Relaxed structures from a DFT study of F on O's site next to F on O's site in Al2O3 (R-3c)

They can include metastable forms and reference structures, such as a clean host or a free molecule. Learned potentials proposed many of the starting structures, and made any amorphous part.

A periodic cell (Al76F2O112), relaxed in DD-r2SCAN (32.2% exact exchange):
190
Lattice="4.7188 10.8976 -4.2966 7.0782 -9.5354 -4.2966 -11.797 -1.3622 -4.2966" pbc="T T T"
O -0.72 -1.479 -11.817
O 1.631 0.085 -11.812
O -0.937 1.343 -11.816
Al -0.009 -0.006 -10.979
Al 0.004 -2.728 -10.489
Al 2.342 1.346 -10.509
Al -2.366 1.357 -10.502
O -3.806 -4.088 -9.657
O -1.647 -2.822 -9.684
O 3.107 -2.78 -9.694
O -3.996 -1.248 -9.666
O 0.719 -1.249 -9.664
O 5.451 -1.245 -9.671
O -1.452 0.001 -9.667
O 3.277 0.011 -9.672
O -3.999 1.249 -9.666
O 0.71 1.244 -9.652
O 5.438 1.258 -9.672
O -1.648 2.832 -9.661
O 3.047 2.826 -9.655
O -3.813 4.085 -9.663
O -1.654 5.341 -9.662
O -1.637 -5.348 -9.637
O 0.957 -4.077 -9.626
O 0.854 4.096 -9.638
Al -4.719 -5.46 -8.826
Al -0.001 -5.412 -8.786
Al -2.36 -1.356 -8.828
Al 7.087 -1.366 -8.828
Al 2.356 -1.313 -8.83
Al -4.72 2.719 -8.829
Al -0.024 2.714 -8.812
Al 4.714 2.732 -8.836
Al -2.366 6.817 -8.834
Al -4.758 -8.193 -8.359
Al 2.502 -3.947 -8.427
Al -4.72 -0.001 -8.356
Al -0.007 0.011 -8.354
Al 4.731 0.009 -8.358
Al 9.441 -0.006 -8.353
Al -2.365 4.087 -8.351
Al -4.72 8.166 -8.359
Al -2.391 -4.067 -8.345
Al 2.359 4.08 -8.331
F -1.225 -7.117 -7.677
O 4.114 -4.137 -7.561
O -0.921 -9.556 -7.537
O -3.193 -8.353 -7.476
O -5.462 -6.704 -7.516
O -3.311 -5.453 -7.504
O -5.454 -4.19 -7.511
O -0.814 -4.035 -7.517
O -3.109 -2.589 -7.521
O 1.662 -2.585 -7.531
O 6.385 -2.603 -7.517
O -5.638 -1.359 -7.521
O 8.533 -1.364 -7.517
O -0.921 -1.326 -7.512
O 3.819 -1.346 -7.519
O -3.09 -0.099 -7.514
O 1.638 -0.096 -7.523
O 6.362 -0.107 -7.522
O -5.442 1.471 -7.526
O -0.73 1.478 -7.512
O 3.997 1.477 -7.523
O 8.708 1.461 -7.52
O -3.278 2.728 -7.513
O 1.439 2.726 -7.511
O 6.163 2.722 -7.512
O -5.444 3.976 -7.514
O -0.731 3.976 -7.511
O 3.996 3.979 -7.523
O 8.711 3.961 -7.502
O -7.791 5.55 -7.502
O -3.079 5.565 -7.522
O 1.638 5.557 -7.524
O -5.631 6.804 -7.514
O -0.908 6.811 -7.523
O -3.076 8.063 -7.528
F 2.059 -5.224 -7.361
Al -7.092 -6.818 -6.679
Al -4.729 -2.711 -6.682
Al 0.002 -2.686 -6.691
Al 4.756 -2.7 -6.678
Al 9.445 -2.725 -6.672
Al -7.084 1.356 -6.709
Al -2.365 1.366 -6.676
Al 2.362 1.365 -6.681
Al 7.077 1.36 -6.681
Al -4.713 5.445 -6.705
Al 0.004 5.446 -6.681
Al 4.719 5.449 -6.681
Al -2.364 9.537 -6.691
Al -2.551 -6.86 -6.61
Al 2.375 -6.851 -6.637
Al -0.032 -5.427 -6.251
Al 2.36 -9.556 -6.205
Al -4.764 -5.42 -6.205
Al 4.736 -5.444 -6.203
Al -7.086 -1.366 -6.212
Al -2.363 -1.357 -6.206
Al 2.373 -1.362 -6.209
Al 7.094 -1.357 -6.206
Al -9.432 2.715 -6.202
Al -4.724 2.732 -6.201
Al 0.002 2.725 -6.198
Al 4.723 2.721 -6.208
Al -2.333 6.821 -6.221
Al 2.362 6.81 -6.212
Al 7.074 6.81 -6.209
O 3.082 -8.084 -5.367
O 0.935 -6.803 -5.354
O 5.634 -6.822 -5.367
O -1.668 -5.588 -5.41
O 7.807 -5.573 -5.359
O -8.721 -3.98 -5.371
O -4.002 -3.971 -5.37
O 0.732 -3.978 -5.4
O 5.456 -3.973 -5.364
O -6.167 -2.723 -5.372
O 3.283 -2.732 -5.378
O -8.72 -1.484 -5.377
O -3.997 -1.471 -5.367
O 0.729 -1.469 -5.378
O 5.451 -1.469 -5.372
O -6.343 0.098 -5.377
O -1.64 0.115 -5.365
O 3.085 0.109 -5.375
O -8.533 1.304 -5.437
O -3.806 1.372 -5.363
O 0.915 1.36 -5.371
O 5.632 1.359 -5.373
O -6.374 2.599 -5.388
O -1.63 2.614 -5.365
O 3.085 2.613 -5.375
O -3.967 4.221 -5.382
O 0.731 4.198 -5.371
O 5.441 4.196 -5.37
O 3.274 5.449 -5.374
O -1.426 5.453 -5.382
O 0.732 6.7 -5.371
O 5.439 6.7 -5.368
O 3.087 8.275 -5.371
O 0.918 9.526 -5.372
O 3.136 -5.581 -5.304
O -1.45 -2.706 -5.35
Al 4.712 -8.188 -4.531
Al -2.359 -4.089 -4.548
Al 2.364 -4.096 -4.539
Al -9.453 -0.013 -4.54
Al -4.706 -0.004 -4.535
Al 0 -0.001 -4.535
Al 4.72 -0.001 -4.537
Al -2.329 4.087 -4.531
Al 2.363 4.084 -4.532
Al 4.718 8.171 -4.529
Al -4.716 -2.724 -4.059
Al -0.002 -2.728 -4.068
Al 4.715 -2.729 -4.058
Al -7.054 1.33 -4.107
Al -2.352 1.363 -4.051
Al 2.359 1.358 -4.06
Al 4.718 5.447 -4.059
Al 0.014 5.451 -4.054
Al 2.362 -6.81 -4.034
O 1.634 -5.336 -3.213
O -0.913 -4.098 -3.238
O 3.802 -4.083 -3.212
O -3.081 -2.839 -3.221
O 1.633 -2.838 -3.231
O -5.44 -1.254 -3.222
O -0.719 -1.256 -3.222
O 3.993 -1.257 -3.227
O -3.271 -0.004 -3.222
O 1.447 -0.006 -3.227
O -5.44 1.247 -3.223
O -0.718 1.244 -3.222
O 4 1.241 -3.239
O -3.059 2.828 -3.205
O 1.636 2.832 -3.232
O -0.887 4.078 -3.22
O 3.804 4.087 -3.232
O 1.645 5.338 -3.213
Al -2.355 -1.368 -2.387
Al 2.356 -1.368 -2.391
Al 0.011 2.713 -2.386
Al -0.002 -0.011 -1.914
O 0.912 -1.371 -1.076
O -1.638 -0.12 -1.076
O 0.714 1.457 -1.08

A periodic cell (Al76F2O112, charge -2), relaxed in DD-r2SCAN (32.2% exact exchange):
190
Lattice="4.7188 10.8976 -4.2966 7.0782 -9.5354 -4.2966 -11.797 -1.3622 -4.2966" pbc="T T T"
O -0.723 -1.486 -11.812
O 1.624 0.076 -11.799
O -0.941 1.334 -11.813
Al -0.009 -0.011 -10.974
Al 0.018 -2.735 -10.49
Al 2.333 1.348 -10.476
Al -2.363 1.356 -10.507
O -1.646 -5.335 -9.656
O -3.806 -4.082 -9.663
O -1.624 -2.838 -9.664
O 3.105 -2.751 -9.69
O -3.989 -1.255 -9.671
O 0.713 -1.253 -9.662
O 5.45 -1.243 -9.662
O -1.459 -0.011 -9.664
O 3.271 0.002 -9.652
O -3.99 1.248 -9.686
O -1.636 2.828 -9.668
O -3.797 4.08 -9.682
O 0.891 4.078 -9.66
O -1.633 5.338 -9.679
O 0.985 -4.089 -9.635
O 0.693 1.231 -9.643
O 5.426 1.244 -9.636
O 3.012 2.746 -9.513
Al 0.059 -5.531 -8.975
Al -2.352 6.818 -8.85
Al -4.717 -5.453 -8.825
Al -2.36 -1.372 -8.818
Al 7.082 -1.356 -8.827
Al 2.35 -1.312 -8.824
Al -4.715 2.711 -8.801
Al -0.01 2.72 -8.819
Al 4.701 2.734 -8.82
Al -4.749 -8.197 -8.353
Al 2.467 -3.961 -8.423
Al -4.72 -0.004 -8.358
Al 9.441 -0.005 -8.355
Al -2.359 4.09 -8.364
Al 2.352 4.084 -8.352
Al -4.715 8.185 -8.36
Al -2.354 -4.101 -8.337
Al -0.016 0.003 -8.344
Al 4.724 0.008 -8.349
Al -0.305 -7.761 -7.847
O 4.074 -4.169 -7.558
O -5.633 -1.392 -7.566
O -5.42 1.455 -7.576
O -5.394 4.028 -7.588
O -3.05 5.608 -7.575
O -0.961 -9.531 -7.473
O -3.205 -8.372 -7.466
O -5.46 -6.708 -7.523
O -3.314 -5.442 -7.513
O -5.458 -4.196 -7.522
O -0.77 -4.139 -7.478
O -3.092 -2.613 -7.52
O 6.373 -2.602 -7.515
O 1.642 -2.533 -7.544
O -0.918 -1.354 -7.506
O 8.535 -1.362 -7.513
O 3.817 -1.348 -7.509
O -3.081 -0.117 -7.519
O 1.634 -0.075 -7.518
O 6.365 -0.109 -7.516
O -0.736 1.473 -7.509
O 4.01 1.464 -7.483
O 8.705 1.46 -7.528
O -3.257 2.727 -7.521
O 1.418 2.736 -7.487
O 6.163 2.736 -7.536
O -0.731 3.985 -7.514
O 3.997 3.981 -7.509
O 8.713 3.963 -7.518
O -7.78 5.543 -7.496
O 1.629 5.561 -7.51
O -5.626 6.817 -7.519
O -0.897 6.823 -7.525
O -3.074 8.081 -7.531
F 1.783 -4.876 -7.083
Al 2.36 -6.839 -6.773
Al -2.406 -6.88 -6.694
Al -7.088 -6.816 -6.688
Al -4.728 -2.722 -6.688
Al 0.001 -2.72 -6.659
Al 4.738 -2.714 -6.68
Al 9.443 -2.726 -6.668
Al -2.375 1.362 -6.677
Al 2.361 1.377 -6.676
Al 7.076 1.371 -6.685
Al -4.669 5.466 -6.747
Al 0.005 5.456 -6.681
Al 4.717 5.451 -6.679
Al -2.373 9.559 -6.689
Al -7.049 1.335 -6.632
Al -0.127 -5.5 -6.356
Al 2.332 -9.543 -6.207
Al 4.739 -5.461 -6.194
Al -4.721 -5.448 -6.21
Al -7.082 -1.359 -6.218
Al -2.38 -1.355 -6.191
Al 2.359 -1.354 -6.212
Al 7.085 -1.358 -6.203
Al -9.425 2.713 -6.201
Al 0.001 2.726 -6.199
Al 4.72 2.727 -6.201
Al -2.332 6.838 -6.225
Al 2.366 6.816 -6.205
Al 7.078 6.806 -6.22
Al -4.693 2.779 -6.108
O -6.43 2.712 -5.732
O -6.329 0.062 -5.481
O -3.815 4.358 -5.53
O 3.071 -8.07 -5.376
O 0.89 -6.796 -5.44
O 5.651 -6.823 -5.35
O 7.803 -5.563 -5.362
O -8.718 -3.973 -5.379
O -4.001 -3.973 -5.37
O 5.447 -3.976 -5.371
O -6.17 -2.733 -5.389
O 3.264 -2.738 -5.386
O -8.722 -1.468 -5.368
O -4.016 -1.466 -5.365
O 0.724 -1.459 -5.369
O 5.437 -1.478 -5.379
O -1.632 0.11 -5.361
O 3.078 0.106 -5.368
O -3.787 1.34 -5.377
O 0.912 1.363 -5.36
O 5.635 1.355 -5.388
O -1.623 2.615 -5.363
O 3.075 2.61 -5.379
O 0.732 4.202 -5.365
O 5.445 4.198 -5.377
O -1.401 5.48 -5.378
O 3.273 5.455 -5.37
O 0.741 6.714 -5.362
O 5.44 6.706 -5.382
O 3.083 8.285 -5.359
O 0.911 9.536 -5.368
O -1.665 -5.559 -5.335
O 3.129 -5.583 -5.322
O 0.652 -3.955 -5.326
O -1.473 -2.695 -5.342
O -8.533 1.412 -5.298
Al 2.321 -4.102 -4.565
Al 4.703 -8.182 -4.536
Al -2.363 -4.083 -4.53
Al -9.416 0.022 -4.507
Al -4.834 0.035 -4.535
Al 0.001 -0.001 -4.527
Al 4.718 0.001 -4.537
Al -2.3 4.107 -4.538
Al 2.368 4.086 -4.53
Al 4.723 8.164 -4.531
F -4.929 3.099 -4.177
Al 2.366 -6.807 -4.091
Al -4.715 -2.708 -4.069
Al -0.013 -2.732 -4.053
Al 4.706 -2.734 -4.06
Al -2.357 1.349 -4.05
Al 2.359 1.361 -4.054
Al 0.026 5.464 -4.055
Al 4.73 5.419 -4.046
O 3.759 4.061 -3.274
O 1.628 -5.344 -3.234
O -0.928 -4.079 -3.199
O 3.797 -4.087 -3.222
O -3.087 -2.829 -3.214
O 1.632 -2.833 -3.222
O -5.458 -1.278 -3.216
O -0.727 -1.253 -3.213
O 3.986 -1.259 -3.23
O -3.296 0.008 -3.213
O 1.446 -0.008 -3.221
O -0.711 1.241 -3.217
O 3.982 1.246 -3.233
O 1.631 2.824 -3.216
O -0.868 4.102 -3.218
O 1.64 5.349 -3.214
O -5.556 1.16 -3.142
O -2.95 2.819 -3.146
Al -2.373 -1.351 -2.388
Al 2.357 -1.366 -2.386
Al 0.011 2.718 -2.378
Al 0.004 -0.002 -1.906
O 0.909 -1.368 -1.073
O -1.639 -0.113 -1.074
O 0.73 1.46 -1.073

A periodic cell (Al76F2O112, charge +2), relaxed in r2SCAN:
190
Lattice="4.7594 10.9914 -4.332 7.1392 -9.6175 -4.332 -11.8986 -1.3739 -4.332" pbc="T T T"
O -0.727 -1.489 -11.912
O 1.652 0.11 -11.91
O -0.927 1.37 -11.907
Al 0.001 -0.008 -11.064
Al 0.001 -2.744 -10.582
Al -2.384 1.37 -10.576
Al 2.382 1.37 -10.578
O -3.829 -4.139 -9.761
O -1.63 -5.352 -9.733
O 0.921 -4.116 -9.742
O -1.653 -2.854 -9.748
O 3.119 -2.874 -9.735
O -4.03 -1.267 -9.749
O 0.732 -1.264 -9.745
O 5.495 -1.269 -9.749
O -1.457 0.001 -9.743
O 3.307 -0.004 -9.747
O -4.035 1.26 -9.745
O 0.729 1.263 -9.743
O 5.489 1.259 -9.748
O -1.651 2.857 -9.744
O 3.107 2.858 -9.744
O -3.839 4.118 -9.743
O 0.921 4.121 -9.747
O -1.65 5.38 -9.745
Al -4.754 -5.5 -8.905
Al 0.017 -5.487 -8.889
Al -2.38 -1.371 -8.905
Al 2.383 -1.375 -8.913
Al 7.141 -1.346 -8.914
Al -4.763 2.744 -8.912
Al 0 2.747 -8.908
Al 4.756 2.742 -8.908
Al -2.379 6.867 -8.907
Al -2.374 -4.11 -8.409
Al 2.37 -4.112 -8.421
Al -4.758 -0.002 -8.423
Al -0.003 -0.002 -8.419
Al 4.76 -0.006 -8.426
Al 9.527 0 -8.424
Al -2.383 4.118 -8.421
Al 2.384 4.123 -8.428
Al -4.756 8.237 -8.415
Al -4.754 -8.252 -8.338
O -0.922 -9.614 -7.587
O -3.102 -8.355 -7.577
O -5.487 -6.761 -7.583
O -0.728 -6.758 -7.588
O -3.299 -5.507 -7.597
O 1.47 -5.496 -7.58
O 4.085 -4.274 -7.591
O -5.488 -4.244 -7.593
O -0.724 -4.232 -7.573
O 6.43 -2.665 -7.591
O -3.111 -2.636 -7.582
O 1.657 -2.642 -7.575
O -5.685 -1.378 -7.586
O -0.923 -1.371 -7.577
O 3.846 -1.389 -7.587
O 8.599 -1.383 -7.592
O -3.111 -0.11 -7.578
O 1.653 -0.119 -7.585
O 6.412 -0.124 -7.582
O -5.501 1.481 -7.583
O -0.726 1.489 -7.567
O 4.029 1.483 -7.579
O 8.788 1.482 -7.582
O -3.305 2.747 -7.575
O 6.213 2.741 -7.577
O 1.459 2.752 -7.574
O -5.498 4.003 -7.581
O -0.726 4.008 -7.572
O 4.024 4.007 -7.569
O 8.787 4.009 -7.585
O -7.872 5.598 -7.581
O -3.103 5.599 -7.566
O 1.655 5.607 -7.582
O -5.683 6.867 -7.577
O -0.921 6.868 -7.578
O -3.107 8.127 -7.577
Al 2.377 1.366 -6.781
Al 0.005 5.498 -6.784
Al -7.145 -6.872 -6.732
Al -2.372 -6.867 -6.734
Al 2.36 -6.882 -6.737
Al -4.76 -2.752 -6.744
Al 4.778 -2.752 -6.75
Al -0.003 -2.744 -6.737
Al 9.526 -2.728 -6.736
Al -7.152 1.356 -6.748
Al -2.385 1.372 -6.744
Al 7.139 1.366 -6.74
Al -4.769 5.496 -6.747
Al 4.763 5.502 -6.749
Al -2.378 9.617 -6.745
Al 2.376 -9.616 -6.26
Al -4.76 -5.495 -6.252
Al -7.139 -1.384 -6.254
Al -2.383 -1.369 -6.256
Al 2.387 -1.397 -6.268
Al 7.152 -1.379 -6.258
Al -4.786 2.731 -6.273
Al 0.006 2.743 -6.259
Al 4.763 2.74 -6.257
Al -2.377 6.87 -6.256
Al 2.393 6.902 -6.288
Al -0.002 -5.491 -6.246
Al 4.643 -5.49 -6.175
Al -9.47 2.827 -6.181
Al 7.14 6.866 -6.245
O 7.878 -5.639 -5.455
O 3.107 -8.123 -5.423
O 0.91 -6.875 -5.414
O 5.66 -6.846 -5.416
O -1.653 -5.607 -5.417
O 3.055 -5.606 -5.394
O 5.505 -4.052 -5.446
O -8.786 -4.016 -5.412
O -4.03 -4.011 -5.42
O 0.724 -4.007 -5.41
O -6.216 -2.753 -5.417
O 3.314 -2.772 -5.425
O -1.458 -2.737 -5.415
O -8.79 -1.49 -5.416
O -4.033 -1.48 -5.418
O 0.737 -1.484 -5.414
O 5.502 -1.514 -5.424
O -6.423 0.115 -5.422
O -1.65 0.128 -5.409
O 3.135 0.086 -5.438
O -8.635 1.372 -5.444
O -3.836 1.39 -5.408
O 0.936 1.369 -5.402
O 5.68 1.365 -5.417
O -6.436 2.635 -5.427
O 3.092 2.629 -5.386
O -1.636 2.664 -5.385
O -4.074 4.227 -5.43
O 0.754 4.218 -5.378
O 5.472 4.229 -5.404
O -1.436 5.468 -5.385
O 3.317 5.534 -5.434
O 0.743 6.77 -5.433
O 5.492 6.758 -5.41
O 3.113 8.367 -5.421
O 0.926 9.626 -5.42
Al -2.472 4.122 -4.657
Al 2.445 4.188 -4.658
Al 4.741 -8.255 -4.559
Al -2.378 -4.116 -4.59
Al 2.357 -4.109 -4.552
Al -9.51 -0.015 -4.559
Al -4.762 0.002 -4.58
Al -0.003 -0.008 -4.579
Al 4.794 -0.026 -4.581
Al 4.761 8.241 -4.571
Al 2.428 1.254 -4.175
Al 0.074 5.574 -4.171
Al 2.362 -6.874 -4.075
Al 4.756 -2.758 -4.088
Al -4.761 -2.741 -4.096
Al -0.002 -2.744 -4.093
Al -7.138 1.376 -4.092
Al -2.378 1.376 -4.089
Al 4.774 5.504 -4.091
O -0.921 -4.115 -3.257
O 3.839 -4.129 -3.253
O -3.108 -2.852 -3.256
O -5.488 -1.258 -3.253
O 4.033 -1.269 -3.257
O -0.729 -1.25 -3.25
O -5.486 1.268 -3.259
O 4.011 1.254 -3.258
O 3.776 4.095 -3.259
O 1.647 -5.385 -3.238
O 1.65 -2.858 -3.247
O -3.3 0.013 -3.25
O 1.464 -0.001 -3.249
O -0.72 1.287 -3.236
F 1.575 2.742 -3.238
O -3.061 2.896 -3.236
F -0.767 4.088 -3.244
O 1.656 5.33 -3.249
Al -2.388 -1.362 -2.412
Al 2.389 -1.385 -2.4
Al -0.046 2.644 -2.245
Al 0 -0.046 -1.918
O 0.928 -1.385 -1.081
O -1.649 -0.102 -1.083
O 0.72 1.46 -1.063

A periodic cell (Al76F2O112), relaxed in r2SCAN:
190
Lattice="4.7594 10.9914 -4.332 7.1392 -9.6175 -4.332 -11.8986 -1.3739 -4.332" pbc="T T T"
O -0.726 -1.492 -11.915
O 1.646 0.088 -11.91
O -0.945 1.355 -11.913
Al -0.009 -0.006 -11.072
Al 0.004 -2.751 -10.574
Al -2.386 1.369 -10.586
Al 2.362 1.358 -10.594
O -1.661 -2.846 -9.764
O 3.134 -2.804 -9.774
O 5.498 -1.256 -9.75
O 3.305 0.011 -9.752
O 5.485 1.268 -9.752
O -1.652 -5.393 -9.716
O -3.838 -4.124 -9.736
O 0.966 -4.11 -9.708
O -4.03 -1.259 -9.746
O 0.726 -1.259 -9.744
O -1.465 0.001 -9.747
O -4.033 1.26 -9.745
O 0.716 1.255 -9.732
O -1.662 2.856 -9.74
O 3.072 2.85 -9.733
O -3.846 4.12 -9.742
O 0.861 4.131 -9.718
O -1.669 5.387 -9.742
Al -4.76 -5.508 -8.9
Al -0.001 -5.457 -8.86
Al -2.38 -1.368 -8.903
Al 7.148 -1.378 -8.903
Al 2.376 -1.324 -8.905
Al -4.761 2.742 -8.904
Al -0.025 2.737 -8.887
Al 4.754 2.755 -8.911
Al -2.387 6.875 -8.909
Al 2.523 -3.981 -8.497
Al -4.798 -8.263 -8.426
Al -2.412 -4.102 -8.412
Al -4.76 -0.001 -8.423
Al -0.008 0.012 -8.421
Al 4.772 0.009 -8.425
Al 9.522 -0.006 -8.42
Al -2.385 4.122 -8.418
Al 2.379 4.116 -8.395
Al -4.76 8.237 -8.426
F -1.227 -7.172 -7.735
O -0.929 -9.638 -7.599
O -5.509 -6.762 -7.578
O -3.339 -5.5 -7.565
O -5.501 -4.226 -7.573
O 4.147 -4.174 -7.622
O -0.821 -4.071 -7.579
O -3.136 -2.612 -7.583
O 1.677 -2.607 -7.594
O 6.439 -2.625 -7.578
O -5.687 -1.371 -7.583
O 3.852 -1.357 -7.581
O 8.606 -1.376 -7.579
O -0.929 -1.338 -7.574
O -3.116 -0.1 -7.576
O 1.652 -0.097 -7.585
O 6.417 -0.109 -7.584
O -5.489 1.484 -7.589
O -0.736 1.491 -7.574
O 4.032 1.49 -7.584
O 8.783 1.474 -7.582
O 1.451 2.749 -7.572
O 6.216 2.745 -7.573
O -3.306 2.751 -7.576
O -5.491 4.01 -7.576
O -0.737 4.01 -7.572
O 4.031 4.012 -7.584
O 8.786 3.995 -7.564
O -7.858 5.598 -7.564
O -3.106 5.613 -7.585
O 1.652 5.605 -7.585
O -5.679 6.864 -7.577
O -0.916 6.87 -7.585
O -3.102 8.133 -7.59
O -3.219 -8.423 -7.538
F 2.067 -5.275 -7.428
Al -7.144 1.368 -6.767
Al -4.754 5.492 -6.764
Al -7.153 -6.877 -6.736
Al -2.574 -6.918 -6.663
Al 2.398 -6.914 -6.691
Al -4.769 -2.735 -6.739
Al 0.003 -2.709 -6.748
Al 4.797 -2.724 -6.735
Al 9.526 -2.748 -6.729
Al -2.385 1.378 -6.733
Al 2.383 1.377 -6.738
Al 7.139 1.372 -6.738
Al 0.003 5.493 -6.737
Al 4.759 5.496 -6.738
Al -2.384 9.619 -6.748
Al 2.38 -9.64 -6.254
Al -4.805 -5.466 -6.254
Al -0.034 -5.474 -6.301
Al 4.777 -5.491 -6.252
Al -7.147 -1.378 -6.262
Al -2.383 -1.369 -6.255
Al 2.394 -1.374 -6.258
Al 7.155 -1.369 -6.255
Al -9.513 2.739 -6.25
Al 4.764 2.744 -6.257
Al -2.353 6.88 -6.271
Al 2.382 6.869 -6.261
Al 7.135 6.869 -6.258
Al 0.002 2.748 -6.247
Al -4.763 2.755 -6.25
O -1.683 -5.636 -5.453
O -8.605 1.317 -5.48
O 3.109 -8.155 -5.411
O 0.942 -6.863 -5.399
O 5.683 -6.881 -5.41
O 7.874 -5.621 -5.404
O -8.796 -4.014 -5.415
O -4.037 -4.005 -5.414
O 0.738 -4.012 -5.444
O 5.502 -4.008 -5.409
O 3.311 -2.756 -5.422
O -6.221 -2.746 -5.416
O -1.462 -2.73 -5.393
O -8.795 -1.496 -5.421
O -4.031 -1.484 -5.412
O 0.735 -1.481 -5.423
O 5.498 -1.483 -5.416
O -6.397 0.098 -5.421
O -1.654 0.116 -5.41
O 3.111 0.11 -5.419
O -3.838 1.384 -5.407
O 0.923 1.372 -5.415
O 5.681 1.371 -5.418
O -6.426 2.621 -5.431
O -1.644 2.636 -5.409
O 3.112 2.636 -5.419
O 0.737 4.234 -5.415
O 5.487 4.232 -5.415
O -4.001 4.258 -5.428
O -1.439 5.5 -5.426
O 3.302 5.496 -5.418
O 0.738 6.757 -5.415
O 5.486 6.758 -5.412
O 3.113 8.347 -5.416
O 0.926 9.608 -5.416
O 3.161 -5.629 -5.349
Al 4.754 -8.259 -4.57
Al -2.38 -4.124 -4.587
Al 2.384 -4.131 -4.579
Al -9.533 -0.012 -4.58
Al -4.745 -0.004 -4.575
Al 0.001 -0.001 -4.574
Al 4.761 -0.001 -4.577
Al -2.349 4.123 -4.57
Al 2.384 4.119 -4.571
Al 4.759 8.242 -4.569
Al 2.382 -6.868 -4.064
Al -0.002 -2.751 -4.099
Al 4.756 -2.753 -4.089
Al -4.756 -2.748 -4.09
Al -7.113 1.338 -4.141
Al -2.372 1.374 -4.082
Al 2.379 1.37 -4.092
Al 0.014 5.498 -4.085
Al 4.758 5.495 -4.091
O -0.921 -4.133 -3.264
O 1.647 -2.863 -3.258
O 4.027 -1.268 -3.254
O 1.46 -0.006 -3.254
O 4.035 1.252 -3.265
O 1.651 2.856 -3.258
O 3.836 4.123 -3.258
O 1.648 -5.381 -3.24
O 3.834 -4.119 -3.239
O -3.108 -2.864 -3.247
O -5.487 -1.265 -3.248
O -0.725 -1.267 -3.248
O -3.299 -0.004 -3.248
O -5.486 1.257 -3.25
O -0.723 1.255 -3.249
O -3.085 2.852 -3.231
O -0.896 4.113 -3.246
O 1.66 5.384 -3.239
Al -2.375 -1.38 -2.409
Al 2.376 -1.379 -2.413
Al 0.011 2.736 -2.407
Al -0.002 -0.01 -1.927
O 0.92 -1.382 -1.085
O -1.652 -0.121 -1.084
O 0.721 1.47 -1.088
